Relaxed point defects in Na2Sn3O7 (P-1)

Each is one defect in a periodic cell, named by the atoms that it adds and removes. Nearby atoms may have rearranged, and its site needn't be the most stable one. Unless it was free, the lattice is the bulk crystal's, which may come from another functional.

One interstitial H atom (HNa16O56Sn24, charge +1), loosely relaxed in r2SCAN+rVV10:
97
Lattice="1.0916 -0.0685 11.1091 -9.873 3.5734 5.4126 -1.5335 -10.8473 5.2753" pbc="T T T"
Na 0.002 -0.084 2.177
Na -3.772 0.673 2.688
O -3.613 -4.047 4.186
O -1.467 -6.002 4.414
O -0.907 -2.972 4.392
O -3.3 -0.848 4.354
O -0.318 0.148 4.467
O -5.663 1.212 4.454
Sn -0.985 -7.843 5.356
Sn -3.36 -5.654 5.405
Sn -2.79 -2.624 5.352
Sn -5.137 -0.633 5.383
Sn -7.535 1.548 5.446
Sn -2.105 0.55 5.494
O -2.751 -7.428 6.398
O -5.073 -5.562 6.443
O -6.912 -0.236 6.431
O -2.142 -4.321 6.49
O -4.371 -2.12 6.533
O -1.579 -1.282 6.456
O -3.943 0.758 6.543
O -9.228 1.62 6.518
Na -5.707 -3.702 7.522
Na -9.515 -2.97 8.011
Na -1.165 -2.967 8.212
Na -3.472 -0.716 8.229
Na -3.086 -7.188 8.696
Na -7.255 0.03 8.715
O -9.363 -7.684 9.512
O -4.42 -8.791 9.649
O -1.043 -7.67 9.701
O -6.631 -6.577 9.749
O -9.025 -4.502 9.686
O -3.728 -5.306 9.775
O -8.543 -1.572 9.753
O -5.253 -0.472 9.821
O -7.866 1.864 9.832
O -0.679 -4.479 9.889
O -6.034 -3.429 9.871
O -0.238 -1.596 9.89
O -3.008 -2.429 9.976
O -2.48 0.6 9.979
Sn -8.518 -6.284 10.685
Sn -5.41 -5.272 10.848
Sn -7.862 -3.138 10.785
Sn -0.744 -9.289 10.911
Sn -5.973 -8.3 10.862
Sn -0.174 -6.266 10.855
Sn -4.836 -2.083 10.941
Sn -10.141 -1.078 10.945
Sn -9.572 1.951 10.88
Sn -2.492 -4.26 10.96
Sn -4.345 0.956 10.951
Sn -1.781 -1.074 11.1
O -7.855 -7.957 11.815
O -7.287 -4.878 11.81
O -10.058 -5.756 11.893
O -9.615 -2.878 11.902
O -2.445 -9.216 11.967
O -5.128 -6.885 12.042
O -4.319 -3.817 12.001
O -1.728 -5.755 12.082
O -1.306 -2.866 12.077
O -3.689 -0.758 12.063
O -9.289 0.334 12.1
O -6.631 -1.987 12.15
O -5.891 1.471 12.157
O -0.947 0.332 12.268
Na -3.069 -7.358 13.045
H -6.515 -2.451 13.002
Na -7.306 0.045 13.133
Na -6.883 -6.636 13.561
Na -9.209 -4.405 13.592
Na -0.799 -4.367 13.762
Na -4.496 -3.715 14.362
O -6.378 -8.122 15.235
O -5.957 -5.233 15.216
O -1.087 -8.985 15.272
O -3.385 -7.125 15.337
O -8.739 -6.061 15.326
O -8.153 -3.029 15.281
O -5.262 -1.789 15.286
O -7.562 0.072 15.395
Sn -2.785 -8.902 16.334
Sn -8.21 -7.887 16.292
Sn -5.174 -6.721 16.359
Sn -7.51 -4.721 16.431
Sn -6.944 -1.704 16.395
Sn -9.341 0.478 16.433
O -4.649 -8.554 17.327
O -9.993 -7.49 17.325
O -7.003 -6.499 17.412
O -9.387 -4.374 17.391
O -8.82 -1.359 17.38
O -6.654 -3.316 17.602
Na -6.508 -7.988 19.102
Na -10.316 -7.266 19.612

One interstitial H atom (HNa16O56Sn24, charge -1), loosely relaxed in r2SCAN+rVV10:
97
Lattice="1.0916 -0.0685 11.1091 -9.873 3.5734 5.4126 -1.5335 -10.8473 5.2753" pbc="T T T"
Na -0.002 -0.087 2.167
Na -3.786 0.66 2.682
O -3.668 -4.041 4.156
O -3.309 -0.842 4.352
O -0.318 0.181 4.444
O -5.648 1.197 4.445
O -0.91 -3.025 4.501
O -1.446 -5.967 4.557
Sn -2.805 -2.63 5.343
Sn -3.348 -5.642 5.403
Sn -5.132 -0.616 5.414
Sn -2.099 0.549 5.494
Sn -7.525 1.551 5.452
O -2.749 -7.472 6.386
O -5.073 -5.6 6.445
O -2.332 -4.238 6.542
O -4.376 -2.091 6.548
O -1.593 -1.244 6.452
O -6.914 -0.213 6.465
O -3.929 0.779 6.548
O -9.215 1.632 6.535
Na -5.659 -3.718 7.501
H -0.246 -4.959 7.659
Na -9.47 -2.897 8.091
Na -1.117 -2.921 8.219
Na -3.455 -0.737 8.227
Na -3.039 -7.196 8.672
Na -7.306 -0.016 8.808
O -9.333 -7.722 9.468
O -4.399 -8.809 9.621
O -8.974 -4.54 9.61
O -1.02 -7.649 9.719
O -6.581 -6.629 9.68
O -7.863 1.957 9.727
O -3.655 -5.352 9.791
O -5.992 -3.505 9.796
O -5.203 -0.473 9.762
O -8.638 -1.555 9.913
O -0.243 -1.583 9.928
O -0.673 -4.448 9.968
O -3.02 -2.431 10.019
O -2.459 0.599 9.972
Sn -8.482 -6.289 10.617
Sn -10.82 -4.312 10.73
Sn -5.952 -8.301 10.83
Sn -5.381 -5.291 10.797
Sn -7.792 -3.143 10.829
Sn -9.57 1.97 10.813
Sn -0.73 -9.265 10.919
Sn -0.156 -6.248 10.889
Sn -4.344 0.947 10.913
Sn -2.488 -4.255 11.011
Sn -4.907 -2.087 10.981
Sn -1.808 -1.084 11.122
Sn -10.1 -1.12 11.362
O -7.826 -7.964 11.781
O -10.075 -5.891 11.797
O -7.241 -4.988 11.758
O -9.536 -3.201 11.871
O -2.445 -9.191 11.954
O -5.086 -6.908 12.006
O -4.292 -3.868 11.99
O -6.594 -2.051 12.047
O -1.694 -5.75 12.134
O -1.293 -2.848 12.135
O -3.697 -0.737 12.065
O -9.132 0.571 12.117
O -5.9 1.462 12.108
O -0.952 0.33 12.272
Na -3.058 -7.345 13.047
Na -7.206 -0.132 13.112
Na -6.846 -6.621 13.519
Na -9.165 -4.483 13.606
Na -0.732 -4.372 13.86
Na -4.606 -3.634 14.275
O -1.092 -8.987 15.224
O -6.369 -8.111 15.209
O -5.953 -5.222 15.232
O -3.383 -7.131 15.327
O -8.717 -6.025 15.323
O -8.157 -3.022 15.338
O -5.25 -1.767 15.337
O -7.562 0.077 15.417
Sn -2.769 -8.903 16.329
Sn -8.212 -7.88 16.263
Sn -5.168 -6.728 16.345
Sn -6.938 -1.693 16.414
Sn -7.5 -4.712 16.462
Sn -9.339 0.492 16.47
O -4.659 -8.567 17.31
O -9.975 -7.433 17.289
O -6.998 -6.51 17.408
O -9.378 -4.363 17.426
O -8.796 -1.342 17.429
O -6.636 -3.306 17.63
Na -6.497 -8.03 19.066
Na -10.3 -7.307 19.588

One interstitial H atom (HNa16O56Sn24, atomic moments summing to 0.6 μB), loosely relaxed in r2SCAN+rVV10:
97
Lattice="1.0916 -0.0685 11.1091 -9.873 3.5734 5.4126 -1.5335 -10.8473 5.2753" pbc="T T T"
Na 0.007 -0.06 2.176
Na -3.78 0.66 2.688
O -3.652 -4.034 4.175
O -1.486 -6.001 4.391
O -0.912 -2.967 4.379
O -3.298 -0.841 4.365
O -0.308 0.151 4.465
O -5.652 1.211 4.469
Sn -0.962 -7.845 5.336
Sn -2.793 -2.625 5.34
Sn -3.357 -5.653 5.383
Sn -5.126 -0.621 5.428
Sn -2.095 0.549 5.497
Sn -7.527 1.558 5.46
O -2.741 -7.433 6.381
O -5.058 -5.574 6.442
O -2.137 -4.317 6.466
O -1.569 -1.283 6.451
O -6.911 -0.216 6.462
O -9.225 1.645 6.527
O -4.342 -2.114 6.557
O -3.924 0.77 6.556
Na -5.686 -3.708 7.514
Na -9.485 -2.98 8.028
Na -1.152 -2.958 8.203
Na -3.448 -0.723 8.241
Na -3.06 -7.203 8.683
Na -7.235 0.005 8.752
O -9.354 -7.676 9.522
O -4.406 -8.803 9.641
O -1.02 -7.667 9.708
O -6.613 -6.605 9.725
O -8.999 -4.494 9.69
O -8.58 -1.594 9.699
O -3.689 -5.343 9.77
O -6.005 -3.493 9.804
O -5.193 -0.46 9.767
O -7.86 1.874 9.818
O -0.683 -4.459 9.925
O -0.247 -1.593 9.9
O -3.026 -2.425 9.998
O -2.457 0.605 9.975
Sn -8.495 -6.266 10.684
Sn -5.398 -5.269 10.814
Sn -7.796 -3.097 10.817
Sn -0.731 -9.288 10.913
Sn -5.958 -8.294 10.854
Sn -0.167 -6.259 10.877
Sn -10.128 -1.088 10.923
Sn -4.338 0.944 10.939
Sn -9.567 1.947 10.868
Sn -2.508 -4.252 10.974
Sn -4.904 -2.076 10.977
Sn -1.803 -1.082 11.107
O -7.84 -7.954 11.816
O -7.273 -4.922 11.793
O -10.05 -5.755 11.892
O -9.625 -2.899 11.859
O -2.435 -9.212 11.966
O -5.107 -6.886 12.023
O -4.296 -3.853 11.987
O -6.614 -2.003 12.02
O -1.719 -5.752 12.094
O -1.298 -2.858 12.097
O -3.685 -0.746 12.068
O -9.271 0.336 12.073
O -5.891 1.457 12.15
O -0.944 0.325 12.271
Na -3.067 -7.349 13.041
Na -7.245 -0.145 13.113
Na -6.851 -6.622 13.552
Na -9.146 -4.367 13.581
H -9.805 -1.672 13.622
Na -0.808 -4.369 13.764
Na -4.607 -3.639 14.278
O -6.372 -8.118 15.237
O -5.95 -5.235 15.233
O -1.074 -8.996 15.265
O -3.383 -7.133 15.331
O -8.726 -6.059 15.338
O -8.156 -3.033 15.332
O -5.236 -1.773 15.349
O -7.557 0.082 15.412
Sn -2.771 -8.909 16.333
Sn -8.202 -7.893 16.296
Sn -5.167 -6.727 16.364
Sn -6.936 -1.696 16.409
Sn -7.497 -4.722 16.452
Sn -9.337 0.495 16.452
O -4.644 -8.56 17.323
O -9.991 -7.491 17.321
O -6.996 -6.506 17.425
O -9.383 -4.381 17.411
O -8.812 -1.345 17.399
O -6.641 -3.313 17.619
Na -6.515 -8.008 19.105
Na -10.306 -7.288 19.616
